Relaxed structures from a DFT study of Cr on Ga's site at the As core of the 30° Shockley partial in GaAs (F-43m)

They can include metastable forms and reference structures, such as a clean host or a free molecule. Learned potentials proposed many of the starting structures, and made any amorphous part.

The defect in the dipole's cell (As288CrGa287, net moment 3 μB), relaxed in r2SCAN:
576
Lattice="21.4436 -19.6645 0.9696 20.3312 19.6645 -0.8532 0 0 16.0337" pbc="T T T"
As 12.496 9.418 -0.37
Ga 28.724 10.225 -0.282
As 17.194 6.133 -0.19
As 24.15 6.122 -0.153
Ga 19.515 6.942 -0.154
Ga 26.456 6.936 -0.205
As 19.49 9.395 -0.166
As 26.427 9.389 -0.207
Ga 14.832 10.22 -0.238
Ga 21.807 10.208 -0.158
As 14.859 12.679 -0.208
Ga 24.215 3.669 -0.099
As 21.811 12.663 -0.121
Ga 17.191 13.489 -0.133
Ga 24.121 13.48 -0.147
As 24.149 15.935 -0.07
Ga 22.021 0.398 0.046
As 17.257 15.944 -0.046
Ga 19.588 16.778 -0.018
Ga 15.183 0.414 0.075
As 17.56 -3.687 0.221
Ga 26.861 -2.857 0.235
As 12.908 -0.399 0.221
Ga 12.976 -2.878 0.335
As 31.644 -3.583 0.393
Ga 10.731 -6.299 0.483
Ga 31.624 -6.064 0.491
As 10.76 -3.887 0.492
As 8.395 -7.004 0.602
Ga 6.114 -2.899 0.725
Ga 34.002 -2.806 0.86
As 6.174 -0.425 0.865
Ga 3.927 0.445 0.975
As 41.23 -0.423 1.101
Ga 38.939 0.411 1.161
As 4.221 2.889 1.199
As 34.164 -0.365 1.28
Ga 6.578 3.694 1.255
As 6.635 6.15 1.359
As 11.353 2.838 1.524
Ga 34.489 3.746 1.507
As 34.526 6.188 1.538
Ga 8.979 6.937 1.54
Ga 11.328 10.258 1.61
As 32.19 2.994 1.675
As 13.677 6.127 1.707
Ga 29.907 6.994 1.673
As 29.891 9.433 1.697
As 9.676 -0.568 1.781
Ga 13.702 3.665 1.761
Ga 27.677 3.677 1.849
As 27.62 6.133 1.79
Ga 16.011 6.939 1.798
As 15.998 9.398 1.779
As 22.964 9.391 1.842
Ga 18.325 10.21 1.836
Ga 25.275 10.206 1.806
As 25.273 12.661 1.838
As 18.426 2.853 1.903
As 25.379 2.854 1.909
Ga 20.739 3.669 1.917
As 20.678 6.122 1.858
Ga 22.991 6.937 1.852
As 18.342 12.667 1.874
Ga 20.662 13.486 1.894
As 23.216 -0.421 2.048
As 30.042 -0.408 1.954
Ga 25.517 0.402 2.008
As 20.716 15.943 1.979
Ga 23.032 16.775 1.961
As 16.271 -0.421 2.122
Ga 18.568 0.404 2.072
As 18.732 -16.789 2.21
Ga 21.043 -15.958 2.175
As 21.043 -3.686 2.194
Ga 16.407 -2.873 2.227
Ga 23.354 -2.871 2.193
Cr 11.801 0.536 2.209
As 21.107 -13.503 2.252
Ga 16.498 -12.671 2.315
Ga 23.426 -12.683 2.259
As 16.502 -10.221 2.34
As 23.45 -10.227 2.289
Ga 18.811 -9.407 2.294
Ga 25.774 -9.412 2.329
As 18.789 -6.954 2.28
As 25.767 -6.955 2.305
Ga 21.101 -6.139 2.26
As 14.116 -3.71 2.334
As 28.052 -3.677 2.283
Ga 30.373 -2.82 2.319
Ga 14.158 -6.162 2.362
Ga 28.093 -6.132 2.375
Ga 9.59 -2.975 2.426
Ga 32.17 0.654 2.377
As 30.448 -10.251 2.477
Ga 11.876 -9.443 2.472
As 11.863 -7 2.505
As 32.794 -6.931 2.531
Ga 7.247 -6.188 2.621
As 7.277 -3.736 2.677
Ga 35.137 -6.148 2.755
As 35.193 -3.691 2.842
Ga 7.529 0.417 2.755
Ga 37.55 -2.889 2.937
As 2.844 -0.424 2.976
Ga 0.557 0.421 3.036
As 37.793 -0.436 3.147
Ga 35.509 0.366 3.245
As 7.789 2.833 3.246
As 35.617 2.855 3.461
Ga 10.174 3.564 3.547
As 10.169 6.06 3.57
Ga 33.378 6.987 3.564
As 12.494 9.405 3.641
Ga 31.082 3.845 3.69
As 31.049 6.26 3.681
Ga 12.492 6.93 3.689
Ga 28.735 10.219 3.722
As 14.895 2.826 3.819
As 28.839 2.86 3.841
As 17.18 6.114 3.819
Ga 26.462 6.945 3.8
As 19.488 9.388 3.842
As 26.43 9.396 3.799
Ga 14.827 10.219 3.772
Ga 21.806 10.207 3.85
As 14.848 12.682 3.803
As 21.912 2.851 3.93
Ga 17.227 3.656 3.88
Ga 24.215 3.669 3.906
As 24.156 6.123 3.853
Ga 19.505 6.931 3.854
As 21.82 12.665 3.885
Ga 17.181 13.487 3.881
Ga 24.134 13.487 3.859
As 24.19 15.947 3.933
Ga 22.057 0.401 4.042
Ga 28.912 0.38 3.978
As 17.238 15.943 3.974
Ga 19.566 16.775 3.996
As 19.763 -0.42 4.066
As 26.626 -0.422 4.056
Ga 15.02 0.372 4.093
As 22.186 -16.782 4.173
Ga 17.578 -15.965 4.232
Ga 24.514 -15.951 4.182
As 17.578 -3.694 4.227
As 24.53 -3.691 4.22
Ga 19.878 -2.871 4.19
As 12.717 -0.553 4.234
As 17.639 -13.506 4.301
As 24.584 -13.496 4.266
Ga 19.949 -12.684 4.265
Ga 26.916 -12.682 4.325
As 19.965 -10.227 4.295
As 26.95 -10.221 4.347
Ga 22.281 -9.41 4.29
As 22.265 -6.956 4.273
Ga 17.631 -6.145 4.288
Ga 24.585 -6.144 4.294
Ga 26.848 -2.866 4.252
As 13.049 -10.243 4.443
Ga 15.35 -9.416 4.357
As 15.328 -6.969 4.352
As 29.298 -6.93 4.405
As 31.661 -3.582 4.398
Ga 12.973 -2.955 4.373
Ga 29.284 -9.403 4.453
Ga 10.67 -6.152 4.498
Ga 31.63 -6.064 4.497
As 10.645 -3.675 4.519
As 8.383 -6.998 4.611
Ga 6.179 -2.897 4.727
As 6.429 -0.435 4.818
Ga 34.042 -2.844 4.853
Ga 4.098 0.418 4.939
Ga 32.256 0.649 4.86
As 41.158 -0.425 5.128
Ga 38.869 0.415 5.203
As 4.251 2.875 5.198
As 34.381 -0.431 5.275
Ga 6.598 3.679 5.255
As 6.647 6.139 5.357
Ga 34.51 3.751 5.486
As 34.534 6.192 5.547
Ga 8.99 6.92 5.54
As 32.227 2.974 5.638
Ga 11.328 10.256 5.617
As 11.383 2.749 5.678
As 13.674 6.104 5.723
Ga 29.901 7.002 5.712
As 29.888 9.438 5.718
Ga 13.711 3.637 5.795
Ga 27.668 3.681 5.827
As 27.614 6.137 5.799
Ga 16.005 6.93 5.807
As 15.997 9.391 5.785
As 22.959 9.384 5.85
Ga 18.324 10.205 5.842
Ga 25.268 10.195 5.815
As 30.242 -0.351 5.947
As 18.425 2.852 5.905
As 25.372 2.854 5.917
Ga 20.739 3.667 5.92
As 20.677 6.119 5.864
Ga 22.99 6.931 5.856
As 25.258 12.645 5.853
As 18.345 12.662 5.877
Ga 20.665 13.485 5.897
Ga 18.587 0.403 6.042
Ga 25.48 0.401 6.046
As 20.722 15.942 5.975
Ga 23.039 16.781 5.953
As 16.297 -0.43 6.067
As 23.19 -0.423 6.075
As 18.717 -16.787 6.222
Ga 21.032 -15.955 6.187
As 21.039 -3.688 6.21
Ga 16.418 -2.881 6.225
Ga 23.35 -2.873 6.205
As 21.101 -13.5 6.262
Ga 16.503 -12.668 6.322
Ga 23.42 -12.675 6.269
As 23.449 -10.22 6.297
Ga 18.811 -9.406 6.307
Ga 25.775 -9.404 6.339
As 18.787 -6.954 6.295
As 25.775 -6.946 6.313
Ga 21.098 -6.14 6.273
As 14.144 -3.754 6.343
As 28.075 -3.658 6.287
Ga 30.401 -2.783 6.317
Ga 11.651 0.343 6.283
As 16.503 -10.22 6.355
Ga 11.875 -9.45 6.448
As 11.866 -7.011 6.448
Ga 14.171 -6.194 6.375
Ga 28.104 -6.119 6.381
As 30.453 -10.264 6.477
As 32.791 -6.933 6.541
Ga 7.228 -6.215 6.639
Ga 9.528 -3.014 6.638
As 7.228 -3.775 6.722
Ga 35.131 -6.148 6.774
As 35.177 -3.689 6.878
As 2.877 -0.417 6.914
Ga 7.359 0.431 6.949
Ga 37.529 -2.878 6.958
Ga 0.586 0.421 6.992
As 37.709 -0.419 7.202
As 9.525 -0.619 7.267
Ga 35.413 0.443 7.335
As 7.757 2.852 7.279
As 35.6 2.901 7.482
Ga 10.15 3.592 7.595
As 10.157 6.075 7.586
Ga 33.37 6.991 7.571
As 12.495 9.406 7.648
Ga 31.084 3.726 7.676
As 31.068 6.178 7.679
Ga 12.488 6.932 7.695
Ga 28.722 10.221 7.734
As 14.942 2.848 7.837
As 28.811 2.884 7.839
As 17.193 6.13 7.827
Ga 26.455 6.934 7.811
As 26.425 9.385 7.809
Ga 14.83 10.214 7.778
As 14.857 12.675 7.808
Ga 28.998 0.44 7.912
As 21.906 2.85 7.94
Ga 17.255 3.678 7.89
Ga 24.213 3.668 7.916
As 24.148 6.12 7.863
Ga 19.514 6.939 7.862
As 19.488 9.393 7.851
Ga 21.805 10.205 7.859
As 21.807 12.66 7.895
Ga 17.19 13.487 7.883
Ga 24.116 13.476 7.869
As 24.141 15.931 7.945
As 26.696 -0.409 8.033
As 17.255 15.943 7.97
Ga 19.587 16.777 7.998
As 19.72 -0.418 8.084
Ga 15.216 0.41 8.077
Ga 22.022 0.398 8.062
As 22.194 -16.784 8.171
Ga 17.578 -15.959 8.249
Ga 24.522 -15.954 8.178
As 17.566 -3.689 8.244
As 24.539 -3.683 8.227
Ga 19.868 -2.869 8.202
As 12.976 -0.465 8.193
As 17.637 -13.501 8.314
As 24.588 -13.499 8.264
Ga 19.948 -12.682 8.276
Ga 26.922 -12.692 8.326
As 19.968 -10.226 8.305
Ga 22.283 -9.407 8.3
As 22.27 -6.953 8.282
Ga 17.621 -6.143 8.3
Ga 24.59 -6.137 8.301
Ga 12.992 -2.925 8.335
Ga 26.859 -2.856 8.251
As 26.951 -10.228 8.351
Ga 15.341 -9.424 8.375
As 15.32 -6.976 8.379
As 29.295 -6.937 8.411
As 31.644 -3.584 8.409
As 13.028 -10.224 8.454
Ga 29.285 -9.412 8.455
Ga 10.732 -6.309 8.497
Ga 31.624 -6.066 8.507
As 10.76 -3.901 8.509
As 8.393 -7.01 8.618
Ga 6.104 -2.902 8.742
Ga 34.002 -2.807 8.877
As 6.144 -0.427 8.878
Ga 3.907 0.443 8.983
As 41.229 -0.424 9.116
Ga 38.938 0.411 9.177
As 4.22 2.886 9.216
As 34.165 -0.365 9.297
Ga 6.581 3.689 9.275
As 6.636 6.147 9.376
Ga 34.489 3.746 9.524
As 34.526 6.188 9.557
Ga 8.982 6.93 9.553
Ga 11.329 10.256 9.625
As 11.425 2.808 9.674
As 32.189 2.994 9.692
As 13.688 6.131 9.727
Ga 29.907 6.994 9.69
As 29.891 9.434 9.714
As 9.585 -0.625 9.792
Ga 13.74 3.674 9.799
As 27.62 6.133 9.807
Ga 16.016 6.945 9.815
As 16.001 9.402 9.797
Ga 25.271 10.2 9.822
As 18.429 2.856 9.921
As 25.378 2.855 9.925
Ga 20.742 3.67 9.933
Ga 27.676 3.677 9.866
As 20.678 6.122 9.875
Ga 22.991 6.935 9.868
As 22.961 9.388 9.859
Ga 18.327 10.213 9.853
As 18.342 12.669 9.891
As 25.264 12.652 9.854
Ga 20.662 13.487 9.911
As 30.043 -0.407 9.97
Ga 25.515 0.402 10.026
As 20.714 15.943 9.995
Ga 23.029 16.775 9.977
As 16.28 -0.416 10.139
As 23.213 -0.42 10.067
Ga 11.764 0.399 10.11
Ga 18.576 0.408 10.09
As 18.73 -16.79 10.226
Ga 21.041 -15.958 10.191
As 21.043 -3.685 10.215
Ga 16.41 -2.868 10.246
Ga 23.355 -2.87 10.211
As 21.106 -13.503 10.268
Ga 16.498 -12.672 10.336
Ga 23.424 -12.683 10.274
As 23.449 -10.226 10.304
Ga 18.811 -9.406 10.314
Ga 25.772 -9.41 10.343
As 18.79 -6.954 10.302
As 25.767 -6.954 10.32
Ga 21.101 -6.138 10.279
As 28.052 -3.675 10.297
Ga 30.373 -2.819 10.335
As 16.503 -10.223 10.367
Ga 14.156 -6.16 10.387
Ga 28.092 -6.13 10.386
As 14.119 -3.706 10.354
Ga 9.559 -3.011 10.438
Ga 32.171 0.654 10.394
As 30.449 -10.257 10.488
Ga 11.876 -9.443 10.491
As 11.862 -7 10.524
As 32.795 -6.932 10.547
Ga 7.235 -6.202 10.637
As 7.253 -3.757 10.692
Ga 35.138 -6.149 10.771
Ga 7.497 0.415 10.764
As 35.194 -3.691 10.859
Ga 37.551 -2.89 10.954
As 2.839 -0.424 10.994
Ga 0.554 0.42 11.053
As 37.795 -0.437 11.165
Ga 35.511 0.366 11.262
As 7.792 2.832 11.266
As 35.617 2.855 11.478
Ga 10.166 3.595 11.595
As 10.16 6.081 11.591
Ga 33.378 6.989 11.582
Ga 31.083 3.846 11.707
As 31.049 6.261 11.699
Ga 12.491 6.936 11.703
As 12.495 9.41 11.657
Ga 28.737 10.223 11.739
As 17.189 6.126 11.837
Ga 26.463 6.947 11.817
As 26.432 9.399 11.816
Ga 14.828 10.223 11.788
As 14.849 12.685 11.82
As 14.924 2.857 11.85
As 21.914 2.853 11.948
As 28.839 2.861 11.858
Ga 17.25 3.672 11.904
Ga 24.217 3.669 11.924
As 24.158 6.124 11.87
Ga 19.512 6.939 11.872
As 19.491 9.394 11.859
Ga 21.809 10.21 11.867
As 21.82 12.667 11.902
Ga 17.183 13.489 11.898
Ga 24.134 13.487 11.876
As 24.186 15.947 11.95
Ga 28.912 0.38 11.995
As 17.239 15.945 11.992
Ga 19.568 16.775 12.014
As 19.758 -0.417 12.09
As 26.626 -0.422 12.073
Ga 15.055 0.413 12.108
Ga 22.055 0.402 12.063
As 22.183 -16.782 12.187
Ga 17.579 -15.967 12.249
Ga 24.509 -15.95 12.194
As 17.575 -3.688 12.248
As 24.531 -3.691 12.238
Ga 19.877 -2.868 12.21
As 12.733 -0.424 12.234
As 17.641 -13.508 12.32
As 24.582 -13.495 12.28
Ga 19.95 -12.685 12.282
Ga 26.912 -12.678 12.337
As 19.966 -10.228 12.313
Ga 22.282 -9.411 12.307
As 22.267 -6.956 12.291
Ga 17.63 -6.14 12.307
Ga 24.587 -6.144 12.31
Ga 12.94 -2.875 12.343
Ga 26.849 -2.866 12.268
As 26.949 -10.217 12.359
Ga 15.347 -9.408 12.381
As 15.324 -6.956 12.38
As 29.297 -6.923 12.416
As 31.661 -3.58 12.413
As 13.049 -10.24 12.463
Ga 29.281 -9.393 12.458
Ga 10.672 -6.139 12.515
Ga 31.631 -6.062 12.511
As 10.639 -3.659 12.532
As 8.386 -6.993 12.626
Ga 6.174 -2.9 12.744
As 6.423 -0.435 12.837
Ga 34.043 -2.844 12.869
Ga 32.257 0.649 12.876
Ga 4.097 0.419 12.956
As 41.163 -0.425 13.15
Ga 38.872 0.413 13.222
As 4.243 2.877 13.211
As 34.381 -0.431 13.292
Ga 6.585 3.687 13.262
As 6.641 6.149 13.367
Ga 34.511 3.751 13.503
Ga 8.973 6.965 13.538
As 34.535 6.192 13.564
Ga 11.329 10.265 13.631
As 11.375 2.803 13.699
As 32.228 2.974 13.655
As 13.676 6.12 13.738
Ga 29.902 7.005 13.729
As 29.89 9.443 13.735
Ga 13.716 3.657 13.815
Ga 27.669 3.683 13.845
As 27.616 6.139 13.816
Ga 16.009 6.939 13.824
As 15.999 9.398 13.803
Ga 25.271 10.198 13.832
As 18.434 2.858 13.928
As 25.373 2.855 13.935
Ga 20.746 3.67 13.941
As 20.68 6.122 13.882
Ga 22.993 6.934 13.873
As 22.961 9.387 13.867
Ga 18.327 10.209 13.86
As 25.261 12.649 13.869
As 18.347 12.666 13.895
Ga 20.668 13.487 13.915
As 30.243 -0.35 13.964
As 20.725 15.944 13.994
Ga 23.042 16.782 13.972
As 16.281 -0.418 14.094
As 23.19 -0.423 14.093
Ga 18.579 0.409 14.069
Ga 25.481 0.402 14.064
As 18.718 -16.788 14.24
Ga 21.032 -15.956 14.204
As 21.04 -3.688 14.227
Ga 16.406 -2.87 14.241
Ga 23.35 -2.873 14.222
As 21.102 -13.501 14.279
Ga 16.504 -12.668 14.339
Ga 23.421 -12.676 14.285
As 23.451 -10.22 14.314
Ga 18.813 -9.406 14.323
As 18.788 -6.954 14.312
As 25.776 -6.946 14.329
Ga 21.1 -6.14 14.289
As 14.109 -3.684 14.34
As 28.076 -3.657 14.304
Ga 30.402 -2.783 14.334
Ga 11.63 0.411 14.305
As 16.505 -10.219 14.372
Ga 25.777 -9.403 14.354
Ga 14.155 -6.145 14.386
Ga 28.105 -6.118 14.396
As 30.445 -10.233 14.486
Ga 11.876 -9.441 14.466
As 11.864 -6.998 14.466
As 32.792 -6.926 14.557
Ga 7.232 -6.21 14.655
As 7.233 -3.769 14.737
Ga 9.529 -2.993 14.657
Ga 35.133 -6.144 14.791
As 35.179 -3.686 14.895
As 2.889 -0.416 14.938
Ga 37.53 -2.877 14.976
Ga 0.594 0.42 15.014
Ga 7.369 0.443 14.961
As 37.71 -0.418 15.22
As 9.534 -0.595 15.274
As 7.744 2.872 15.283
Ga 35.414 0.443 15.352
As 35.601 2.901 15.499
Ga 10.109 3.691 15.565
As 10.138 6.145 15.577
Ga 33.371 6.992 15.587
Ga 31.085 3.727 15.692
As 31.069 6.179 15.696
Ga 12.486 6.947 15.707
Ga 28.999 0.44 15.928
As 14.943 2.855 15.852
As 28.812 2.884 15.856
Ga 17.256 3.683 15.909
As 26.698 -0.41 16.049
As 21.909 2.85 15.96
As 19.719 -0.418 16.103
As 22.194 -16.783 16.188
Ga 24.521 -15.953 16.194
As 24.541 -3.684 16.243
Ga 19.864 -2.869 16.217
Ga 17.58 -15.96 16.265
As 17.639 -13.502 16.33
As 24.588 -13.498 16.282
Ga 19.95 -12.683 16.293
Ga 26.921 -12.689 16.341
As 19.97 -10.227 16.321
Ga 22.285 -9.408 16.316
As 22.272 -6.954 16.298
Ga 17.619 -6.14 16.314
Ga 24.592 -6.138 16.318
As 26.951 -10.226 16.369
Ga 15.337 -9.413 16.383
As 15.313 -6.961 16.38
As 29.295 -6.931 16.431
As 13.028 -10.222 16.469
Ga 29.283 -9.404 16.475
